Relaxed structures: Cm B4C(010) on Fd-3m Si(111)

2 cells of B4C(010) on 6 of Si(111), with [101] along [10-1]; the film is strained by +3.8% and −4.5% in the plane and +0.2% along its normal. The learned potential PET-MAD placed the film on the substrate, for up to three pairs of terminations. DFT then relaxed up to 6 Å on each side of the interface, with the rest of the substrate held and the rest of the film rigid, and the same atoms of each slab alone.

The strained slab of Cm B4C(010) alone (144 B and 36 C atoms), relaxed in r2SCAN+rVV10:
180
Lattice="-7.6806 0 0 1.9202 -9.9774 0 0 0 30.24" pbc="T T F"
B -5.838 -9.393 6.839
B -5.788 -5.654 6.846
B -6.798 -4.404 6.839
B -6.748 -0.665 6.847
B -4.309 -9.135 7.337
B 0.368 -5.893 7.331
B -5.27 -4.146 7.337
B -0.592 -0.904 7.331
B -2.51 -5.053 7.822
B -3.47 -0.064 7.822
B 0.644 -9.399 8.098
C -3.231 -6.239 8.138
B -4.626 -5.632 8.13
B -0.317 -4.41 8.098
C -4.19 -1.25 8.138
B -5.586 -0.643 8.13
C -0.806 -8.888 8.164
B -5.637 -8.246 8.153
C -6.057 -6.671 8.169
C -1.766 -3.899 8.164
B -6.597 -3.257 8.152
C -7.017 -1.682 8.169
B -4.255 -9.101 9.047
B 0.233 -5.955 9.03
B -5.215 -4.113 9.047
B -0.727 -0.967 9.03
B -1.427 -8.213 9.428
B -2.592 -6.834 9.446
B -2.388 -3.224 9.428
B -3.552 -1.845 9.446
B 1.714 -9.329 9.55
B -5.733 -5.704 9.572
B 0.753 -4.34 9.55
B -6.693 -0.715 9.572
B -3.097 -8.424 10.041
B -0.909 -6.639 10.034
B -4.057 -3.435 10.041
B -1.869 -1.65 10.034
C -1.778 -9.164 10.919
C 1.052 -8.764 10.915
B -0.443 -8.127 10.906
B -5.867 -7.572 10.934
B -3.594 -6.937 10.908
C -5.134 -6.355 10.92
B -2.277 -5.782 10.908
C -2.738 -4.175 10.92
C 0.092 -3.776 10.915
B -1.403 -3.139 10.906
B -6.827 -2.583 10.934
B -4.554 -1.949 10.908
C -6.094 -1.366 10.92
B -3.238 -0.793 10.908
B -3.13 -8.413 11.808
B -0.89 -6.64 11.811
B -4.09 -3.425 11.808
B -1.85 -1.651 11.811
B 1.713 -9.332 12.294
B -2.605 -6.836 12.34
B -5.75 -5.711 12.283
B 0.753 -4.343 12.294
B -3.565 -1.848 12.34
B -6.71 -0.723 12.283
B -1.432 -8.208 12.351
B -2.392 -3.219 12.351
B -4.253 -9.133 12.827
B 0.231 -5.919 12.828
B -5.213 -4.144 12.827
B -0.729 -0.93 12.828
B 0.699 -9.417 13.718
C -0.835 -8.842 13.719
B -5.657 -8.275 13.718
C -6.076 -6.656 13.718
C -3.253 -6.277 13.719
B -4.745 -5.649 13.718
B -2.554 -5.045 13.719
B -0.261 -4.428 13.718
C -1.796 -3.853 13.719
B -6.617 -3.286 13.718
C -7.036 -1.667 13.718
C -4.213 -1.288 13.719
B -5.705 -0.66 13.718
B -3.514 -0.056 13.719
B -4.25 -9.134 14.613
B 0.231 -5.919 14.61
B -5.211 -4.146 14.613
B -0.729 -0.93 14.61
B 1.715 -9.331 15.142
B -1.43 -8.206 15.085
B -2.607 -6.837 15.097
B 0.755 -4.342 15.142
B -2.39 -3.217 15.085
B -3.567 -1.849 15.097
B -5.752 -5.713 15.154
B -6.713 -0.725 15.154
B -3.129 -8.413 15.63
B -0.893 -6.638 15.629
B -4.089 -3.425 15.63
B -1.853 -1.65 15.629
C -1.756 -9.15 16.521
C 1.068 -8.772 16.521
B -0.425 -8.143 16.521
B -5.914 -7.539 16.522
B -3.622 -6.923 16.52
C -5.156 -6.348 16.521
B -2.297 -5.781 16.52
C -2.716 -4.161 16.521
C 0.107 -3.783 16.521
B -1.385 -3.155 16.521
B -6.874 -2.55 16.522
B -4.582 -1.934 16.52
C -6.116 -1.359 16.521
B -3.257 -0.792 16.52
B -3.13 -8.413 17.413
B -0.89 -6.64 17.415
B -4.09 -3.425 17.413
B -1.85 -1.651 17.415
B 1.713 -9.332 17.899
B -2.605 -6.836 17.945
B -5.75 -5.711 17.888
B 0.753 -4.343 17.899
B -3.565 -1.848 17.945
B -6.71 -0.723 17.888
B -1.432 -8.208 17.956
B -2.392 -3.219 17.956
B -4.253 -9.133 18.431
B 0.231 -5.919 18.433
B -5.213 -4.144 18.431
B -0.729 -0.93 18.433
B 0.721 -9.421 19.327
C -0.818 -8.84 19.316
B -5.64 -8.271 19.321
C -6.081 -6.671 19.315
C -3.254 -6.266 19.329
B -4.754 -5.638 19.325
B -2.499 -5.068 19.278
B -0.239 -4.433 19.327
C -1.778 -3.852 19.316
B -6.6 -3.283 19.321
C -7.041 -1.682 19.315
C -4.214 -1.277 19.329
B -5.715 -0.65 19.325
B -3.459 -0.079 19.278
B -4.271 -9.139 20.203
B 0.251 -5.92 20.201
B -5.231 -4.15 20.203
B -0.709 -0.931 20.201
B -1.433 -8.221 20.675
B -2.603 -6.84 20.694
B -2.393 -3.232 20.675
B -3.563 -1.851 20.694
B 1.727 -9.334 20.771
B -5.754 -5.713 20.781
B 0.767 -4.346 20.771
B -6.714 -0.725 20.781
B -3.143 -8.43 21.185
B -0.888 -6.63 21.191
B -4.103 -3.442 21.185
B -1.848 -1.641 21.191
C 1.078 -8.671 22.028
C -5.115 -6.398 22.025
C 0.118 -3.682 22.028
C -6.075 -1.409 22.025
C -1.732 -9.184 22.1
B -0.357 -8.143 22.124
B -3.663 -6.912 22.132
B -2.301 -5.761 22.122
C -2.692 -4.195 22.1
B -1.317 -3.155 22.124
B -4.624 -1.923 22.132
B -3.261 -0.772 22.122
B -5.857 -7.531 22.391
B -6.817 -2.542 22.391
B -3.008 -8.419 22.889
B -1.003 -6.671 22.903
B -3.968 -3.43 22.889
B -1.963 -1.682 22.903
B -1.486 -8.166 23.418
B -2.522 -6.921 23.431
B -2.446 -3.178 23.418
B -3.482 -1.932 23.431

The interface (144 B, 36 C, 6 H and 96 Si atoms), relaxed in r2SCAN+rVV10:
282
Lattice="-7.6806 0 0 1.9202 -9.9774 0 0 0 56" pbc="T T F"
H -5.749 -9.972 6.761
H -1.909 -9.972 6.761
H -3.829 -6.646 6.761
H 0.012 -6.646 6.761
H -5.749 -3.32 6.761
H -1.909 -3.32 6.761
Si -5.752 -9.973 8.255
Si -1.912 -9.973 8.255
Si -3.832 -6.648 8.255
Si 0.009 -6.648 8.255
Si -5.752 -3.322 8.255
Si -1.912 -3.322 8.255
Si -3.833 -8.866 9.011
Si 0.008 -8.866 9.011
Si -5.753 -5.54 9.011
Si -1.913 -5.54 9.011
Si -3.833 -2.215 9.011
Si 0.008 -2.215 9.011
Si -3.831 -8.865 11.36
Si 0.009 -8.865 11.36
Si -5.751 -5.539 11.36
Si -1.911 -5.539 11.36
Si -3.831 -2.214 11.36
Si 0.009 -2.214 11.36
Si -5.751 -7.757 12.14
Si -1.911 -7.757 12.14
Si -3.831 -4.431 12.14
Si 0.01 -4.431 12.14
Si -5.751 -1.106 12.14
Si -1.911 -1.106 12.14
Si -5.76 -7.76 14.487
Si -1.92 -7.76 14.487
Si -3.84 -4.434 14.487
Si 0 -4.434 14.487
Si -5.76 -1.109 14.487
Si -1.92 -1.109 14.487
Si -3.84 -6.652 15.271
Si 0 -6.652 15.271
Si -5.76 -3.326 15.271
Si -1.92 -3.326 15.271
Si -3.84 0 15.271
Si 0 0 15.271
Si -3.84 -6.652 17.622
Si 0 -6.652 17.622
Si -5.76 -3.326 17.622
Si -1.92 -3.326 17.622
Si -3.84 0 17.622
Si 0 0 17.622
Si -3.84 -8.869 18.406
Si 0 -8.869 18.406
Si -5.76 -5.543 18.406
Si -1.92 -5.543 18.406
Si -3.84 -2.217 18.406
Si 0 -2.217 18.406
Si -3.84 -8.869 20.758
Si 0 -8.869 20.758
Si -5.76 -5.543 20.758
Si -1.92 -5.543 20.758
Si -3.84 -2.217 20.758
Si 0 -2.217 20.758
Si -5.76 -7.76 21.542
Si -1.92 -7.76 21.542
Si -3.84 -4.434 21.542
Si 0 -4.434 21.542
Si -5.76 -1.109 21.542
Si -1.92 -1.109 21.542
Si -5.76 -7.76 23.893
Si -1.92 -7.76 23.893
Si -3.84 -4.434 23.893
Si 0 -4.434 23.893
Si -5.76 -1.109 23.893
Si -1.92 -1.109 23.893
Si -3.84 -6.652 24.677
Si 0 -6.652 24.677
Si -5.76 -3.326 24.677
Si -1.92 -3.326 24.677
Si -3.84 0 24.677
Si 0 0 24.677
Si 1.915 -9.962 27.028
Si -3.887 -6.678 27.03
Si 0.042 -6.655 26.999
Si -1.914 -3.306 27.044
Si -1.965 -9.972 27.052
Si -5.78 -3.361 27.057
Si -1.919 -5.587 27.635
Si -0.02 -8.855 27.774
Si -3.875 -2.225 27.802
Si 0.021 -2.174 27.846
Si -3.883 -8.865 27.915
Si -5.762 -5.573 27.951
Si -1.904 -5.651 29.91
Si -0.08 -8.85 30.107
Si -3.874 -2.276 30.144
Si 0.101 -2.098 30.218
Si -3.884 -8.87 30.331
Si -5.734 -5.605 30.397
Si -0.067 -4.387 30.66
Si -1.965 -1.087 30.846
Si -3.673 -4.519 30.888
Si -1.936 -7.75 31.04
Si -5.91 -7.875 31.216
Si -5.626 -1.073 31.247
B -1.061 -3.992 32.409
B -2.645 -4.551 32.637
B -2.892 -1.397 32.719
B -1.522 -0.42 32.853
B 1.353 -8.967 33.096
B -1.69 -7.934 33.096
B -0.969 -5.412 33.134
B -2.339 -2.917 33.224
B -4.524 -0.745 33.218
B 0.308 -3.99 33.332
C -2.335 -9.168 33.817
C -0.818 -6.773 33.818
B 0.7 -7.388 33.917
C -5.979 -4.532 33.929
B -0.115 -2.311 33.876
C -1.679 -1.621 33.942
B -6.445 -1.054 33.864
C -5.021 -9.467 34.035
B -3.746 -8.44 34.014
C -3.229 -4.022 33.969
B -4.703 -3.605 34.035
B -5.552 -6.054 34.103
B 1.28 -8.789 34.833
B -4.223 -6.942 34.77
B -5.09 -1.924 34.754
B 0.304 -3.617 35.002
B -1.596 -9.591 35.259
B -1.398 -6.062 35.261
B -2.546 -4.598 35.287
B -6.801 -2.068 35.333
B -2.318 -1.042 35.298
B -4.75 -8.48 35.426
B -5.942 -7.188 35.351
B -5.698 -3.43 35.444
B 0.104 -9.426 35.823
B -3.082 -6.214 35.8
B -0.855 -4.435 35.845
B -3.997 -1.237 35.826
B -2.583 -9.722 36.709
C -4.111 -9.126 36.75
B -1.267 -8.565 36.699
C -1.729 -6.963 36.712
C 1.105 -6.551 36.705
B -0.385 -5.926 36.705
B -5.814 -5.351 36.723
B -3.543 -4.732 36.723
C -5.067 -4.137 36.741
B -2.222 -3.577 36.722
C -2.673 -1.969 36.718
C 0.159 -1.546 36.718
B -1.331 -0.924 36.725
B -6.751 -0.368 36.732
B 0.126 -9.421 37.614
B -3.074 -6.206 37.611
B -0.834 -4.433 37.614
B -4.034 -1.217 37.611
B -1.589 -9.617 38.143
B -4.734 -8.492 38.086
B -5.912 -7.124 38.097
B -2.549 -4.629 38.143
B -5.694 -3.504 38.086
B -6.872 -2.135 38.097
B -1.376 -6 38.154
B -2.336 -1.012 38.154
B 1.247 -8.7 38.631
B -4.197 -6.925 38.63
B 0.287 -3.711 38.631
B -5.157 -1.936 38.63
C -5.06 -9.437 39.521
C -2.237 -9.058 39.522
B -3.729 -8.43 39.522
B -1.538 -7.826 39.523
B 0.755 -7.21 39.521
C -0.78 -6.634 39.522
B -5.601 -6.067 39.521
C -6.02 -4.448 39.521
C -3.197 -4.07 39.522
B -4.689 -3.442 39.522
B -2.498 -2.837 39.523
B -0.206 -2.221 39.521
C -1.74 -1.646 39.522
B -6.561 -1.079 39.521
B 1.247 -8.7 40.414
B -4.195 -6.927 40.416
B 0.287 -3.712 40.414
B -5.155 -1.938 40.416
B -1.591 -9.619 40.9
B -5.909 -7.123 40.946
B -1.374 -5.998 40.888
B -2.551 -4.63 40.9
B -6.869 -2.135 40.946
B -2.334 -1.01 40.888
B -4.736 -8.495 40.957
B -5.697 -3.506 40.957
B 0.123 -9.419 41.432
B -3.073 -6.206 41.434
B -0.837 -4.431 41.432
B -4.033 -1.217 41.434
B -2.606 -9.704 42.324
C -4.14 -9.129 42.324
B -1.281 -8.562 42.324
C -1.7 -6.942 42.324
C 1.123 -6.564 42.324
B -0.369 -5.936 42.324
B -5.858 -5.331 42.325
B -3.566 -4.715 42.324
C -5.1 -4.14 42.324
B -2.241 -3.573 42.324
C -2.66 -1.954 42.324
C 0.163 -1.575 42.324
B -1.329 -0.947 42.324
B -6.818 -0.343 42.325
B 0.126 -9.421 43.219
B -3.074 -6.206 43.216
B -0.834 -4.433 43.219
B -4.034 -1.217 43.216
B -1.589 -9.617 43.748
B -4.734 -8.492 43.691
B -5.912 -7.124 43.702
B -2.549 -4.629 43.748
B -5.694 -3.504 43.691
B -6.872 -2.135 43.702
B -1.376 -6 43.759
B -2.336 -1.012 43.759
B 1.247 -8.7 44.236
B -4.197 -6.925 44.235
B 0.287 -3.711 44.236
B -5.157 -1.936 44.235
C -5.061 -9.454 45.141
C -2.251 -9.036 45.099
B -3.739 -8.426 45.122
B -1.482 -7.846 45.079
B 0.773 -7.214 45.127
C -0.742 -6.639 45.092
B -5.589 -6.063 45.135
C -6.021 -4.465 45.141
C -3.211 -4.047 45.099
B -4.699 -3.437 45.122
B -2.442 -2.858 45.079
B -0.187 -2.226 45.127
C -1.702 -1.651 45.092
B -6.549 -1.074 45.135
B -4.22 -6.932 46.005
B -5.18 -1.943 46.005
B 1.252 -8.712 46.051
B 0.292 -3.723 46.051
B -1.561 -9.664 46.403
B -1.387 -5.999 46.413
B -2.521 -4.675 46.403
B -2.347 -1.01 46.413
B -4.733 -8.523 46.568
B -5.92 -7.084 46.569
B -5.693 -3.534 46.568
B -6.88 -2.095 46.569
B -3.055 -6.212 46.924
B -4.015 -1.223 46.924
B 0.105 -9.434 47.046
B -0.855 -4.446 47.046
B -1.246 -8.582 47.753
B -0.412 -5.948 47.846
B -2.206 -3.594 47.753
B -1.372 -0.959 47.846
B -2.49 -9.755 47.88
C -4.016 -9.105 47.946
C -1.652 -6.982 47.864
B -3.45 -4.766 47.88
C -4.976 -4.116 47.946
C -2.612 -1.993 47.864
C 1.074 -6.471 47.98
C 0.114 -1.482 47.98
B -5.502 -5.454 48.439
B -6.462 -0.465 48.439
B -2.89 -6.33 48.655
B -3.85 -1.342 48.655
B -4.207 -7.853 48.777
B -5.167 -2.864 48.777
B -5.709 -7.068 49.041
B -6.669 -2.079 49.041
B -4.327 -6.391 49.448
B -5.287 -1.402 49.448

The strained slab of Cm B4C(010) alone (144 B and 36 C atoms), relaxed in r2SCAN+rVV10:
180
Lattice="-7.6806 0 0 1.9202 -9.9774 0 0 0 30.24" pbc="T T F"
B -1.187 -4.142 6.468
B -3.041 -1.5 6.822
B -1.79 -0.518 6.927
B -2.523 -4.704 6.997
B -1.076 -5.59 7.114
B -2.552 -3.025 7.214
B 1.107 -9.183 7.402
B 0.176 -4.077 7.366
B -4.39 -0.867 7.723
B -1.745 -8.101 7.808
C -2.574 -9.284 8.037
C -0.977 -6.864 8.012
C -3.459 -4.223 8.045
B 0.613 -7.553 8.06
C -6.215 -4.734 8.089
B -4.925 -3.848 8.13
B -0.329 -2.454 8.075
C -1.835 -1.823 8.098
C -5.25 -9.649 8.22
B -4.032 -8.594 8.195
B -5.862 -6.35 8.154
B -6.755 -1.227 8.212
B -5.342 -2.069 8.883
B -4.453 -7.126 8.994
B 1.068 -8.915 9.107
B 0.112 -3.865 9.083
B -1.604 -6.213 9.446
B -2.758 -4.777 9.441
B -1.77 -9.771 9.486
B -7.022 -2.299 9.547
B -2.474 -1.249 9.45
B -4.962 -8.651 9.65
B -6.132 -7.363 9.579
B -5.883 -3.633 9.567
B -0.09 -9.626 10.024
B -3.298 -6.388 9.971
B -1.055 -4.611 10.004
B -4.193 -1.421 9.97
B -2.786 -9.908 10.894
C -4.303 -9.332 10.941
B -1.468 -8.743 10.9
C -1.93 -7.138 10.889
C 0.902 -6.719 10.911
B -0.587 -6.102 10.888
B -6.008 -5.53 10.877
B -3.749 -4.912 10.89
C -5.272 -4.309 10.896
B -2.427 -3.764 10.885
C -2.873 -2.16 10.879
C -0.044 -1.751 10.912
B -1.533 -1.124 10.914
B -6.959 -0.565 10.921
B -0.079 -9.61 11.792
B -3.279 -6.395 11.789
B -1.039 -4.621 11.792
B -4.239 -1.406 11.789
B -1.794 -9.806 12.321
B -4.939 -8.681 12.264
B -6.116 -7.313 12.275
B -1.581 -6.189 12.332
B -2.754 -4.817 12.321
B -5.899 -3.693 12.264
B -7.077 -2.324 12.275
B -2.541 -1.2 12.332
B 1.043 -8.889 12.809
B -4.402 -7.114 12.808
B 0.082 -3.9 12.809
B -5.362 -2.125 12.808
C -5.265 -9.625 13.699
C -2.442 -9.247 13.7
B -3.934 -8.619 13.699
B -1.743 -8.014 13.7
B 0.55 -7.398 13.699
C -0.984 -6.823 13.7
B -5.806 -6.256 13.699
C -6.225 -4.637 13.699
C -3.402 -4.258 13.7
B -4.894 -3.63 13.699
B -2.703 -3.026 13.7
B -0.41 -2.409 13.699
C -1.944 -1.834 13.7
B -6.766 -1.267 13.699
B 1.042 -8.889 14.591
B -4.399 -7.116 14.594
B 0.082 -3.9 14.591
B -5.359 -2.127 14.594
B -1.796 -9.807 15.078
B -4.941 -8.683 15.134
B -6.114 -7.312 15.123
B -1.579 -6.187 15.066
B -2.756 -4.819 15.078
B -5.901 -3.695 15.134
B -7.074 -2.323 15.123
B -2.539 -1.198 15.066
B -0.081 -9.608 15.61
B -3.278 -6.394 15.611
B -1.042 -4.619 15.61
B -4.238 -1.406 15.611
B -2.811 -9.893 16.501
C -4.345 -9.317 16.502
B -1.486 -8.75 16.501
C -1.905 -7.131 16.501
C 0.919 -6.753 16.502
B -0.573 -6.125 16.502
B -6.063 -5.52 16.503
B -3.771 -4.904 16.501
C -5.305 -4.329 16.502
B -2.446 -3.762 16.501
C -2.865 -2.142 16.501
C -0.041 -1.764 16.502
B -1.533 -1.136 16.502
B -7.023 -0.531 16.503
B -0.079 -9.61 17.396
B -3.279 -6.395 17.394
B -1.039 -4.621 17.396
B -4.239 -1.406 17.394
B -1.794 -9.806 17.926
B -4.939 -8.681 17.869
B -6.116 -7.313 17.88
B -1.581 -6.189 17.937
B -2.754 -4.817 17.926
B -5.899 -3.693 17.869
B -7.077 -2.324 17.88
B -2.541 -1.2 17.937
B 1.043 -8.889 18.414
B -4.402 -7.114 18.412
B 0.082 -3.9 18.414
B -5.362 -2.125 18.412
C -5.266 -9.643 19.319
C -2.455 -9.225 19.276
B -3.944 -8.615 19.3
B -1.687 -8.035 19.257
B 0.569 -7.403 19.304
C -0.947 -6.828 19.269
B -5.794 -6.252 19.313
C -6.226 -4.654 19.319
C -3.415 -4.236 19.276
B -4.904 -3.626 19.3
B -2.647 -3.046 19.257
B -0.392 -2.414 19.304
C -1.907 -1.839 19.269
B -6.754 -1.263 19.313
B 1.048 -8.9 20.229
B -4.425 -7.121 20.182
B 0.088 -3.912 20.229
B -5.385 -2.132 20.182
B -1.766 -9.853 20.581
B -1.592 -6.188 20.591
B -2.726 -4.864 20.581
B -2.552 -1.199 20.591
B -4.938 -8.711 20.746
B -6.125 -7.273 20.747
B -5.898 -3.723 20.746
B -7.085 -2.284 20.747
B -3.26 -6.401 21.102
B -4.22 -1.412 21.102
B -0.1 -9.623 21.224
B -1.06 -4.634 21.224
B -1.45 -8.771 21.931
B -2.411 -3.782 21.931
C -1.857 -7.171 22.041
B -0.617 -6.137 22.024
C -2.817 -2.182 22.041
B -1.577 -1.148 22.024
B -2.695 -9.944 22.058
C -4.221 -9.293 22.123
B -3.655 -4.955 22.058
C -5.181 -4.305 22.123
C 0.869 -6.659 22.158
C -0.091 -1.671 22.158
B -5.707 -5.642 22.617
B -6.667 -0.654 22.617
B -3.094 -6.519 22.832
B -4.054 -1.53 22.832
B -4.412 -8.042 22.955
B -5.372 -3.053 22.955
B -5.914 -7.257 23.219
B -6.874 -2.268 23.219
B -4.532 -6.579 23.626
B -5.492 -1.591 23.626
